Relaxed structures from a DFT study of a free-standing 0.8 nm diameter [110] nanowire of PtAl (P213); 24 atoms per repeat

They can include metastable forms, forms that only their symmetry keeps from distorting, and reference structures, such as a clean host or a free molecule. Many lattices were held, and may come from another functional.

A wire (12 Al and 12 Pt atoms), relaxed in PBEsol:
24
Lattice="6.8977 0 0 0 18.9 0 0 -9.45 16.3679" pbc="T F F"
Al 6.318 3.173 5.712
Al 2.971 6.575 5.7
Pt 5.319 5.476 5.752
Pt 1.706 2.241 6.011
Al 3.44 3.908 6.018
Pt 1.127 5.035 6.432
Al 0.024 7.312 6.631
Pt 4.438 1.869 6.711
Pt 4.559 8.1 6.763
Al 2.453 8.053 7.997
Pt 6.732 2.384 8.142
Al 5.786 4.716 8.082
Pt 3.403 5.568 8.08
Al 2.373 1.463 8.164
Al 1.541 4.201 8.821
Pt 0.668 6.689 9.01
Al 5.226 7.489 8.995
Pt 4.213 2.89 9.214
Pt 1.686 2.332 10.316
Pt 5.183 5.449 10.419
Al 2.828 6.472 10.439
Al 6.254 3.077 10.58
Pt 0.99 4.967 11.156
Al 3.298 3.962 11.268

A wire (12 Al and 12 Pt atoms), relaxed in r2SCAN:
24
Lattice="6.8977 0 0 0 18.9 0 0 -9.45 16.3679" pbc="T F F"
Al 6.321 3.163 5.689
Pt 5.311 5.455 5.728
Al 2.971 6.552 5.728
Pt 1.704 2.189 5.93
Al 3.426 3.877 5.966
Pt 1.122 5.012 6.418
Pt 4.448 1.863 6.696
Al 0.011 7.273 6.677
Pt 4.553 8.11 6.751
Al 2.471 8.016 8.022
Al 2.38 1.535 8.123
Pt 6.76 2.41 8.123
Al 5.751 4.704 8.065
Pt 3.375 5.513 8.084
Al 1.462 4.274 8.88
Al 5.182 7.504 8.993
Pt 0.639 6.753 9.066
Pt 4.264 2.838 9.252
Pt 1.711 2.35 10.3
Pt 5.192 5.458 10.413
Al 2.842 6.486 10.438
Al 6.291 3.1 10.599
Pt 1.026 4.995 11.219
Al 3.32 3.97 11.255
